Relaxed point defects in Zr6Nb2O17 (C2)

Each is one defect in a periodic cell, named by the atoms that it adds and removes. Nearby atoms may have rearranged, and its site needn't be the most stable one. Unless it was free, the lattice is the bulk crystal's, which may come from another functional.

Zr in place of one O atom (Nb16O135Zr49, charge +2), loosely relaxed in r2SCAN:
200
Lattice="0 10.4991 0 -1.0421 5.2495 9.9058 20.24 2.6248 4.9871" pbc="T T T"
O 1.324 7.378 1.349
O 1.176 9.856 1.366
O 1.348 4.695 1.519
O 1.485 2.05 1.635
O 3.72 10.284 1.579
O 3.809 4.919 1.689
O 6.483 4.922 1.652
O 6.413 10.109 1.725
O 3.809 7.74 1.927
O 6.349 2.201 2.207
O 6.396 7.453 2.197
O 8.84 7.497 2.549
O 8.804 2.217 2.554
Zr 2.418 6.343 2.697
O 11.358 2.301 2.866
Zr 2.435 3.356 2.904
O 11.367 7.545 2.873
Zr 2.039 10.772 2.948
Zr 5.075 9.054 3.037
Zr 5.312 3.889 3.059
Nb 7.57 6.076 3.241
Nb 7.523 11.263 3.249
Zr 9.964 3.752 3.617
O 0.594 6.43 3.627
Zr 9.985 9.014 3.644
O 0.448 11.672 3.748
O 5.629 5.744 3.907
O 0.831 9.115 3.935
O 5.572 10.898 3.906
O 7.694 4.2 4.037
Zr 12.431 5.949 3.975
Zr 12.429 11.207 3.976
O 0.642 3.727 4.05
O 7.798 9.464 4.101
O 3.298 9.647 4.095
O 3.376 4.652 4.199
Zr 14.978 3.695 4.303
Zr 14.953 8.939 4.303
O 2.972 12.315 4.309
O 10.153 5.662 4.37
O 10.18 10.932 4.375
O 2.956 7.155 4.523
Nb 17.507 5.923 4.595
Nb 17.48 11.146 4.588
O 5.466 2.957 4.838
O 5.488 8.2 4.81
O 12.147 9.286 4.847
O 12.129 4.035 4.858
O 7.779 6.731 5.019
O 7.715 11.967 5.013
O 14.317 5.528 5.085
O 14.314 10.782 5.079
O 9.612 3.079 5.482
O 16.704 4.293 5.478
O 9.684 8.33 5.518
O 16.685 9.533 5.474
Nb 2.118 3.582 5.565
Zr 4.646 6.393 5.559
Nb 2.175 8.801 5.567
Zr 4.699 11.667 5.559
O 19.066 6.195 5.789
O 11.985 6.789 5.793
O 19.023 11.447 5.759
O 11.99 12.049 5.796
Zr 7.307 3.377 5.908
Zr 7.296 8.622 5.912
O 14.265 8.172 6.044
O 14.275 13.427 6.046
O 16.605 6.855 6.086
O 16.584 12.094 6.087
Zr 9.774 6.391 6.222
Zr 9.779 11.645 6.222
O 0.814 4.901 6.279
O 0.823 10.079 6.304
O 19.105 3.603 6.444
O 0.828 7.53 6.419
O 19.107 8.873 6.449
O 3.309 10.275 6.506
O 0.826 12.776 6.46
O 3.314 5.042 6.618
Nb 12.224 8.584 6.629
Nb 12.238 13.846 6.637
O 5.881 4.846 6.674
O 5.89 10.114 6.665
Zr 14.695 6.29 6.915
O 3.287 7.726 6.918
Zr 14.686 11.538 6.911
O 3.312 12.93 6.855
O 8.364 4.964 7.004
O 8.377 10.212 6.998
O 5.824 7.416 7.146
Zr 17.261 8.535 7.232
O 5.851 12.684 7.153
Zr 17.228 13.759 7.223
O 10.928 4.806 7.296
O 10.936 10.058 7.296
O 8.275 7.471 7.517
Zr 19.864 10.609 7.5
O 8.294 12.725 7.511
Zr 19.724 5.3 7.554
O 13.356 4.75 7.686
Zr 1.875 6.177 7.658
O 13.359 9.992 7.68
Zr 1.89 11.431 7.667
O 10.831 7.543 7.833
O 10.833 12.801 7.82
O 15.914 4.872 7.999
Zr 4.558 9.074 8.001
O 15.935 10.125 7.997
Zr 4.532 14.308 7.983
Nb 6.951 6.032 8.187
O 13.3 7.411 8.17
Nb 6.985 11.295 8.188
O 13.304 12.661 8.174
O 18.381 6.95 8.332
O 18.4 12.197 8.347
O 15.886 7.434 8.526
O 15.886 12.676 8.529
O 0.062 6.317 8.585
Zr 9.437 9.008 8.567
O 0.051 11.534 8.556
Zr 9.437 14.265 8.574
O 18.338 9.637 8.746
O 18.257 14.866 8.752
O 4.978 5.643 8.907
Zr 11.903 5.952 8.932
O 2.699 9.791 8.873
O 5.017 10.93 8.871
Zr 11.907 11.2 8.925
O 2.587 14.936 8.893
O 7.228 9.466 9.017
O 0.107 14.178 9.003
O 7.229 14.711 9.03
O 0.063 8.89 9.079
Zr 14.444 8.94 9.244
O 9.665 5.665 9.342
O 9.662 10.912 9.332
Zr 14.444 14.2 9.255
O 2.504 7.083 9.453
Nb 16.98 11.151 9.546
O 2.44 12.361 9.466
Nb 16.972 5.913 9.566
Zr 19.575 8.015 9.824
O 4.929 8.222 9.781
O 11.631 9.283 9.811
O 4.91 13.46 9.783
O 11.64 14.53 9.81
Zr 19.519 13.199 9.909
O 13.799 5.538 10.032
O 7.176 6.713 9.959
O 13.807 10.781 10.028
O 7.2 11.98 9.957
Nb 1.717 8.741 10.198
Nb 1.633 14.038 10.289
O 9.101 8.315 10.432
O 16.184 9.535 10.419
O 9.131 13.569 10.435
O 16.168 14.796 10.442
Zr 4.149 6.424 10.615
Zr 4.183 11.679 10.561
O 18.552 6.222 10.712
O 18.563 11.444 10.731
O 11.48 12.042 10.747
O 11.477 6.797 10.754
Zr 6.809 8.624 10.825
Zr 6.792 13.889 10.846
O 13.764 8.179 10.999
O 16.106 12.093 11.047
O 13.769 13.422 11.005
O 16.078 6.853 11.053
Zr 9.264 6.388 11.177
Zr 9.278 11.644 11.169
O 18.586 8.872 11.389
O 18.56 14.128 11.4
Nb 11.729 8.594 11.588
Nb 11.724 13.839 11.587
Zr 14.171 6.293 11.864
Zr 14.182 11.537 11.859
O 7.885 10.208 11.956
O 7.864 15.452 11.951
Zr 16.737 8.53 12.179
O 10.429 10.054 12.25
Zr 16.722 13.778 12.216
O 10.42 15.305 12.249
Zr 19.304 10.584 12.533
Zr 19.3 15.82 12.516
O 12.855 9.995 12.642
O 12.843 15.245 12.637
O 15.424 10.129 12.952
O 15.4 15.369 12.951
O 12.787 7.414 13.128
O 12.788 12.654 13.123
O 17.873 12.206 13.32
O 17.859 17.443 13.275
O 15.366 7.433 13.477
O 15.359 12.679 13.478
O 17.802 9.609 13.715
O 17.793 14.87 13.718
Zr 19.034 7.944 14.759
Zr 19.143 13.2 14.875

Zr in place of one O atom (Nb16O135Zr49, charge +4), loosely relaxed in r2SCAN:
200
Lattice="0 10.4991 0 -1.0421 5.2495 9.9058 20.24 2.6248 4.9871" pbc="T T T"
O 1.161 9.924 1.325
O 1.26 2.234 1.441
O 1.359 7.438 1.393
O 2.156 4.758 1.488
O 3.72 10.166 1.576
O 6.35 4.925 1.672
O 6.438 10.132 1.736
O 4.027 2.917 1.76
O 3.872 7.564 1.975
O 6.444 7.498 2.224
O 6.427 2.186 2.258
O 8.834 2.22 2.594
O 8.853 7.481 2.586
Zr 2.384 6.335 2.84
O 11.366 2.314 2.883
O 11.369 7.55 2.886
Zr 2.309 3.051 3.03
Zr 5.119 9.021 3.038
Zr 2.072 10.582 2.989
Zr 5.321 3.82 3.168
Nb 7.547 6.074 3.272
Nb 7.564 11.254 3.291
Zr 9.967 3.751 3.639
O 0.562 6.515 3.631
Zr 10.002 9.011 3.675
O 0.586 11.789 3.695
O 0.596 3.882 3.933
O 3.334 4.569 3.921
O 5.572 5.737 3.915
O 0.807 9.15 3.938
O 5.605 10.853 3.934
O 7.619 4.188 4.05
Zr 12.422 5.963 3.986
Zr 12.429 11.218 3.985
O 3.303 9.45 4.095
O 7.822 9.446 4.116
O 3.19 12.068 4.122
Zr 14.952 3.712 4.298
Zr 14.952 8.95 4.294
O 10.135 5.665 4.388
O 10.166 10.943 4.39
Nb 17.471 5.942 4.577
Nb 17.455 11.19 4.57
O 2.938 7.051 4.68
O 5.511 8.208 4.838
O 5.467 2.936 4.92
O 12.124 4.044 4.863
O 12.125 9.297 4.856
O 7.75 6.712 5.048
O 14.311 5.547 5.075
O 14.318 10.792 5.073
O 7.712 11.962 5.064
O 16.71 9.551 5.447
O 9.599 3.09 5.502
O 16.692 4.322 5.457
O 9.671 8.325 5.544
Nb 2.032 3.644 5.642
Zr 4.736 6.439 5.635
Nb 2.194 8.766 5.635
Zr 4.746 11.616 5.6
O 19.078 6.296 5.733
O 19.019 11.47 5.717
O 11.988 6.797 5.807
O 11.998 12.056 5.809
Zr 7.336 8.63 5.938
Zr 7.332 3.375 5.957
O 14.262 8.196 6.04
O 16.593 6.877 6.065
O 16.57 12.112 6.066
O 14.278 13.449 6.054
Zr 9.78 6.385 6.247
Zr 9.781 11.646 6.243
O 0.719 5.012 6.258
O 0.859 10.14 6.266
O 19.051 3.629 6.414
O 19.147 8.889 6.434
O 0.813 12.793 6.428
O 3.352 5.042 6.529
O 0.825 7.587 6.469
O 3.333 10.231 6.54
Nb 12.213 8.599 6.64
Nb 12.231 13.858 6.644
O 5.901 4.865 6.705
O 5.921 10.114 6.689
O 3.302 12.888 6.822
Zr 14.669 6.313 6.906
Zr 14.655 11.552 6.906
O 8.375 4.962 7.03
O 3.293 7.704 7.011
O 8.39 10.209 7.029
O 5.856 7.442 7.184
Zr 17.235 8.563 7.207
O 5.861 12.698 7.206
Zr 17.188 13.77 7.209
O 10.929 4.813 7.309
O 10.927 10.069 7.315
Zr 19.631 5.336 7.5
Zr 19.85 10.661 7.46
Zr 1.875 6.12 7.632
O 8.289 7.468 7.553
O 8.304 12.722 7.553
O 13.349 4.77 7.683
O 13.346 10.009 7.682
Zr 1.912 11.442 7.66
O 10.833 7.554 7.848
O 10.833 12.807 7.828
Zr 4.517 14.317 7.94
O 15.914 4.898 7.981
Zr 4.595 9.056 8.039
O 15.925 10.15 7.974
Nb 6.979 6.032 8.239
O 13.293 7.431 8.172
Nb 6.998 11.294 8.214
O 13.294 12.679 8.178
O 18.323 6.968 8.291
O 18.405 12.238 8.313
O 15.868 7.464 8.502
O 15.875 12.687 8.515
O 0.091 6.455 8.634
Zr 9.443 9.016 8.6
O 0.075 11.645 8.559
Zr 9.455 14.271 8.605
O 18.32 9.665 8.707
O 18.271 14.868 8.746
O 4.969 10.925 8.843
O 2.572 14.893 8.827
O 4.983 5.635 8.93
Zr 11.899 5.968 8.941
O 2.621 9.7 8.931
Zr 11.894 11.218 8.937
O -0.016 9.072 9.019
O 7.209 9.476 9.049
O 0.105 14.248 8.975
O 7.274 14.726 9.06
Zr 14.432 8.96 9.239
Zr 14.42 14.215 9.244
O 9.674 5.677 9.362
O 9.625 10.931 9.354
Nb 16.937 5.945 9.543
O 2.499 6.986 9.482
Nb 16.974 11.181 9.514
O 2.496 12.35 9.469
Zr 19.514 8.055 9.77
O 4.987 8.172 9.78
O 11.602 9.299 9.818
O 4.947 13.535 9.784
O 11.635 14.535 9.815
Zr 19.548 13.281 9.855
O 13.797 5.553 10.025
O 7.199 6.711 10.007
Nb 1.513 8.57 10.043
O 13.794 10.797 10.021
O 7.111 11.983 9.996
Nb 1.617 13.996 10.27
O 16.185 9.563 10.396
O 16.162 14.812 10.404
O 9.095 8.332 10.466
Zr 4.307 11.818 10.521
O 9.115 13.559 10.46
O 18.541 6.263 10.674
Zr 4.205 6.449 10.651
O 18.585 11.51 10.68
O 11.488 6.808 10.771
O 11.478 12.048 10.764
Zr 6.812 8.626 10.866
Zr 6.852 13.92 10.88
O 16.064 6.876 11.029
O 13.759 8.204 10.999
O 16.098 12.107 11.019
O 13.775 13.444 11.007
Zr 9.277 6.4 11.202
Zr 9.272 11.637 11.207
O 18.563 8.93 11.372
O 18.569 14.161 11.376
Nb 11.718 8.611 11.594
Nb 11.721 13.851 11.598
Zr 14.157 11.552 11.849
Zr 14.146 6.314 11.858
O 7.836 10.208 11.982
O 7.893 15.454 11.982
Zr 16.685 13.8 12.143
Zr 16.702 8.557 12.16
O 10.407 10.064 12.265
O 10.427 15.311 12.263
Zr 19.247 10.615 12.464
Zr 19.285 15.885 12.478
O 12.836 10.014 12.64
O 12.843 15.259 12.64
O 15.407 10.152 12.934
O 15.406 15.4 12.928
O 12.783 7.43 13.133
O 12.783 12.671 13.126
O 17.827 12.24 13.242
O 17.851 17.476 13.247
O 15.355 7.461 13.461
O 15.353 12.702 13.455
O 17.79 9.649 13.691
O 17.794 14.88 13.681
Zr 19.025 8.006 14.736
Zr 18.964 13.346 14.682

Zr in place of one O atom (Nb16O135Zr49, charge +6), loosely relaxed in r2SCAN:
200
Lattice="0 10.4991 0 -1.0421 5.2495 9.9058 20.24 2.6248 4.9871" pbc="T T T"
O 1.154 9.923 1.321
O 1.28 2.307 1.393
O 1.38 7.428 1.427
O 2.288 4.744 1.51
O 3.698 10.186 1.603
O 6.334 4.943 1.684
O 4.009 2.816 1.844
O 6.429 10.161 1.754
O 3.87 7.608 1.987
O 6.435 7.52 2.248
O 6.44 2.217 2.27
O 8.836 2.229 2.609
O 8.844 7.483 2.605
O 11.369 2.318 2.877
Zr 2.415 6.345 2.869
O 11.365 7.555 2.882
Zr 2.295 3.002 2.962
Zr 2.033 10.544 2.992
Zr 5.121 9.057 3.057
Zr 5.343 3.818 3.209
Nb 7.525 6.089 3.274
Nb 7.565 11.28 3.306
Zr 9.978 3.755 3.638
O 0.583 6.458 3.64
O 0.553 11.761 3.609
Zr 9.996 9.017 3.671
O 5.468 5.757 3.888
O 0.823 9.118 3.923
O 5.538 10.932 3.921
O 0.691 3.798 3.963
O 7.533 4.197 4.043
O 3.23 4.481 4.014
Zr 12.419 5.966 3.978
Zr 12.425 11.215 3.978
O 7.768 9.465 4.105
O 3.318 9.556 4.156
Zr 14.945 3.697 4.282
Zr 14.949 8.935 4.277
O 10.103 5.67 4.389
O 10.133 10.949 4.388
O 2.983 12.269 4.39
Nb 17.459 5.916 4.548
Nb 17.445 11.169 4.555
O 2.971 7.094 4.684
O 12.103 4.048 4.858
O 5.498 8.248 4.867
O 12.098 9.299 4.858
O 5.427 2.967 4.969
O 14.312 5.535 5.061
O 7.677 6.705 5.056
O 14.315 10.775 5.061
O 7.668 11.974 5.079
O 16.696 4.303 5.437
O 16.718 9.532 5.432
O 9.566 3.095 5.49
O 9.616 8.319 5.526
Zr 4.774 11.635 5.643
Nb 2.136 3.641 5.714
O 19.092 6.28 5.696
Zr 4.781 6.494 5.66
Nb 2.225 8.785 5.661
O 19.021 11.45 5.704
O 11.98 6.802 5.794
O 11.988 12.059 5.796
Zr 7.364 8.651 5.945
Zr 7.336 3.395 5.97
O 16.611 6.855 6.047
O 14.269 8.184 6.027
O 16.567 12.093 6.045
O 14.277 13.437 6.04
O 0.882 10.149 6.24
Zr 9.784 11.652 6.247
O 0.813 4.893 6.304
Zr 9.786 6.384 6.25
O 19.053 3.631 6.385
O 19.162 8.866 6.409
O 0.861 12.832 6.427
O 0.854 7.561 6.458
O 3.344 5.034 6.55
Nb 12.225 8.601 6.638
O 3.355 10.262 6.592
Nb 12.232 13.859 6.637
O 5.911 4.913 6.711
O 5.948 10.155 6.689
Zr 14.671 6.299 6.888
Zr 14.649 11.539 6.891
O 3.303 12.97 6.891
O 8.385 4.965 7.04
O 3.322 7.731 7.04
O 8.405 10.214 7.04
O 5.889 7.482 7.211
Zr 17.238 8.542 7.186
O 5.875 12.728 7.236
Zr 17.174 13.744 7.186
O 10.934 4.817 7.309
O 10.936 10.073 7.313
Zr 19.846 10.621 7.446
Zr 19.582 5.312 7.467
O 8.311 7.472 7.562
O 8.314 12.734 7.561
O 13.354 4.761 7.673
Zr 1.907 6.175 7.685
O 13.356 9.998 7.678
Zr 1.915 11.448 7.677
O 10.846 7.562 7.836
O 10.838 12.814 7.822
O 15.919 4.883 7.965
O 15.938 10.133 7.959
Zr 4.594 14.363 8.01
Zr 4.663 9.09 8.061
O 13.307 7.42 8.165
Nb 7.027 11.312 8.239
O 13.296 12.669 8.168
Nb 7.013 6.054 8.252
O 18.373 6.947 8.279
O 18.407 12.211 8.292
O 15.896 7.442 8.486
O 0.075 11.622 8.534
O 15.876 12.67 8.494
O 0.092 6.412 8.6
Zr 9.46 9.018 8.609
Zr 9.465 14.273 8.615
O 18.337 9.625 8.692
O 18.26 14.841 8.729
O 2.573 14.922 8.84
O 4.969 5.68 8.934
Zr 11.902 5.969 8.934
O 4.982 10.967 8.851
Zr 11.897 11.219 8.931
O 0.016 9.066 8.967
O 7.168 9.474 9.038
O 2.67 9.761 8.954
O 0.107 14.208 8.982
O 7.229 14.73 9.053
Zr 14.44 8.942 9.23
Zr 14.417 14.2 9.229
O 9.584 10.944 9.347
O 9.642 5.69 9.352
Nb 16.936 5.919 9.53
O 2.49 7.031 9.498
Nb 16.97 11.159 9.492
O 2.492 12.361 9.481
Zr 19.523 8.016 9.761
O 4.961 8.198 9.814
O 11.57 9.305 9.812
Zr 19.53 13.254 9.83
O 4.937 13.56 9.831
O 11.606 14.54 9.809
O 13.794 5.536 10.016
O 7.183 6.721 10.025
Nb 1.54 8.643 9.981
O 13.794 10.776 10.011
O 7.103 11.992 10.025
Nb 1.623 13.997 10.275
O 16.203 9.54 10.383
O 16.167 14.797 10.387
O 9.075 8.345 10.472
Zr 4.312 11.825 10.545
O 9.096 13.571 10.47
O 18.569 6.241 10.655
Zr 4.218 6.466 10.682
O 18.602 11.485 10.657
O 11.478 6.811 10.758
O 11.466 12.05 10.752
Zr 6.816 8.644 10.877
Zr 6.857 13.936 10.899
O 16.076 6.85 11.012
O 13.757 8.191 10.982
O 16.103 12.088 10.992
O 13.77 13.431 10.989
Zr 9.273 6.405 11.203
Zr 9.26 11.64 11.212
O 18.594 8.887 11.347
O 18.582 14.149 11.355
Nb 11.712 8.611 11.586
Nb 11.71 13.851 11.591
Zr 14.137 6.299 11.845
Zr 14.145 11.541 11.833
O 7.825 10.212 12.002
O 7.888 15.464 11.989
Zr 16.697 8.532 12.143
Zr 16.676 13.777 12.116
O 10.403 10.071 12.263
O 10.421 15.318 12.262
Zr 19.242 10.58 12.429
Zr 19.271 15.871 12.468
O 12.833 10.005 12.628
O 12.838 15.249 12.629
O 15.407 10.134 12.913
O 15.405 15.381 12.913
O 12.783 7.42 13.122
O 12.78 12.665 13.114
O 17.827 12.209 13.206
O 17.856 17.446 13.227
O 15.36 7.445 13.441
O 15.355 12.683 13.434
O 17.796 9.62 13.659
O 17.789 14.856 13.656
Zr 18.925 13.327 14.636
Zr 19.015 7.975 14.712

Zr in place of one O atom (Nb16O135Zr49, charge +3, atomic moments summing to 0.6 μB), loosely relaxed in r2SCAN:
200
Lattice="0 10.4991 0 -1.0421 5.2495 9.9058 20.24 2.6248 4.9871" pbc="T T T"
O 1.196 9.877 1.349
O 1.327 7.399 1.361
O 1.34 4.708 1.495
O 1.509 2.055 1.621
O 3.746 10.297 1.595
O 3.803 4.815 1.691
O 6.48 4.931 1.665
O 6.427 10.102 1.722
O 3.818 7.727 1.93
O 6.319 2.197 2.21
O 6.409 7.46 2.203
O 8.792 2.219 2.556
O 8.85 7.496 2.554
Zr 2.409 6.345 2.697
O 11.354 2.301 2.864
Zr 2.432 3.365 2.892
O 11.368 7.545 2.872
Zr 5.084 9.05 3.044
Zr 2.042 10.761 2.96
Zr 5.336 3.922 3.127
Nb 7.584 6.084 3.244
Nb 7.525 11.264 3.256
Zr 9.966 3.746 3.615
O 0.597 6.442 3.627
Zr 9.992 9.016 3.648
O 0.458 11.692 3.744
O 5.627 5.769 3.917
O 0.832 9.125 3.933
O 5.578 10.891 3.909
O 0.679 3.751 4.025
O 7.655 4.196 4.034
Zr 12.429 5.947 3.973
Zr 12.428 11.207 3.976
O 7.797 9.462 4.101
O 3.303 9.639 4.103
O 3.384 4.64 4.2
O 3.007 12.321 4.247
Zr 14.971 3.693 4.301
Zr 14.948 8.936 4.301
O 10.141 5.658 4.365
O 10.177 10.934 4.375
O 2.955 7.149 4.533
Nb 17.497 5.921 4.591
Nb 17.476 11.145 4.591
O 5.488 8.207 4.827
O 12.143 9.286 4.847
O 5.47 2.947 4.869
O 12.123 4.034 4.858
O 7.78 6.729 5.026
O 7.714 11.961 5.021
O 14.316 5.525 5.083
O 14.314 10.78 5.077
O 9.599 3.077 5.477
O 16.705 4.291 5.474
O 9.681 8.33 5.519
O 16.685 9.531 5.473
Nb 2.117 3.599 5.596
Zr 4.652 6.409 5.582
Nb 2.175 8.8 5.574
Zr 4.712 11.649 5.563
O 19.071 6.205 5.777
O 11.982 6.788 5.789
O 19.03 11.456 5.755
O 11.99 12.049 5.796
Zr 7.323 3.37 5.918
Zr 7.309 8.623 5.916
O 14.265 8.17 6.044
O 14.276 13.426 6.046
O 16.607 6.853 6.085
O 16.585 12.09 6.087
Zr 9.782 6.389 6.219
Zr 9.784 11.641 6.226
O 0.821 4.929 6.28
O 0.827 10.092 6.293
O 19.109 3.612 6.44
O 0.83 7.541 6.437
O 19.099 8.889 6.456
O 3.315 10.272 6.509
O 0.828 12.785 6.455
O 3.323 5.042 6.631
Nb 12.224 8.584 6.629
Nb 12.239 13.846 6.637
O 5.892 4.849 6.677
O 5.898 10.117 6.668
O 3.316 12.922 6.847
Zr 14.69 6.287 6.913
O 3.287 7.717 6.942
Zr 14.678 11.536 6.909
O 8.377 4.957 7.002
O 8.382 10.206 7.006
O 5.831 7.417 7.16
Zr 17.249 8.534 7.232
O 5.858 12.677 7.166
Zr 17.223 13.757 7.219
O 10.931 4.806 7.297
O 10.937 10.057 7.298
Zr 19.711 5.306 7.548
O 8.284 7.467 7.521
Zr 19.852 10.618 7.507
O 8.301 12.718 7.52
O 13.356 4.749 7.686
Zr 1.877 6.178 7.674
O 13.357 9.99 7.68
Zr 1.888 11.436 7.665
O 10.834 7.543 7.833
O 10.835 12.8 7.818
O 15.916 4.871 7.997
Zr 4.569 9.074 8.004
O 15.932 10.124 7.997
Zr 4.548 14.282 7.968
Nb 6.98 6.026 8.181
O 13.299 7.409 8.169
Nb 6.994 11.288 8.195
O 13.303 12.66 8.174
O 18.387 6.948 8.325
O 18.4 12.198 8.342
O 15.887 7.431 8.527
O 15.885 12.674 8.525
O 0.072 6.347 8.6
Zr 9.442 9.004 8.574
O 0.052 11.549 8.557
Zr 9.447 14.262 8.58
O 18.259 14.866 8.748
O 18.335 9.634 8.75
O 2.668 9.771 8.849
O 4.995 5.624 8.892
Zr 11.901 5.953 8.932
O 5.005 10.924 8.874
Zr 11.906 11.199 8.925
O 2.61 14.949 8.91
O 7.209 9.457 9.017
O 0.123 14.189 8.992
O 7.237 14.709 9.028
O 0.035 8.941 9.051
Zr 14.438 8.937 9.245
O 9.649 5.668 9.34
O 9.652 10.909 9.332
Zr 14.44 14.198 9.252
O 2.499 7.091 9.529
Nb 16.969 11.151 9.541
O 2.448 12.356 9.47
Nb 16.968 5.911 9.564
Zr 19.567 8.021 9.813
O 4.903 8.211 9.792
O 11.622 9.281 9.812
O 4.919 13.459 9.783
O 11.627 14.531 9.809
Zr 19.516 13.213 9.9
O 13.795 5.534 10.032
O 7.146 6.71 9.962
O 13.805 10.777 10.027
O 7.192 11.971 9.966
Nb 1.625 8.745 10.124
Nb 1.638 14.043 10.293
O 9.083 8.311 10.433
O 16.184 9.534 10.419
O 9.123 13.564 10.437
O 16.169 14.795 10.436
Zr 4.223 6.363 10.568
Zr 4.203 11.688 10.564
O 18.564 6.23 10.702
O 18.565 11.45 10.722
O 11.477 12.041 10.746
O 11.47 6.798 10.752
Zr 6.799 8.627 10.833
Zr 6.815 13.885 10.846
O 13.764 8.174 10.999
O 16.104 12.092 11.042
O 13.766 13.421 11.002
O 16.081 6.847 11.053
Zr 9.262 6.387 11.179
Zr 9.283 11.638 11.172
O 18.586 8.875 11.386
O 18.559 14.135 11.398
Nb 11.728 8.592 11.588
Nb 11.722 13.839 11.587
Zr 14.166 6.288 11.864
Zr 14.174 11.535 11.857
O 7.884 10.204 11.962
O 7.868 15.452 11.956
Zr 16.724 8.525 12.178
O 10.427 10.051 12.249
Zr 16.713 13.776 12.208
O 10.42 15.305 12.249
Zr 19.277 10.579 12.502
Zr 19.294 15.826 12.514
O 12.851 9.994 12.641
O 12.841 15.243 12.636
O 15.42 10.127 12.949
O 15.403 15.368 12.95
O 12.784 7.411 13.127
O 12.786 12.652 13.122
O 17.861 12.206 13.307
O 17.861 17.438 13.27
O 15.365 7.43 13.476
O 15.355 12.677 13.476
O 17.8 9.607 13.708
O 17.796 14.862 13.725
Zr 19.031 7.947 14.752
Zr 19.092 13.238 14.856
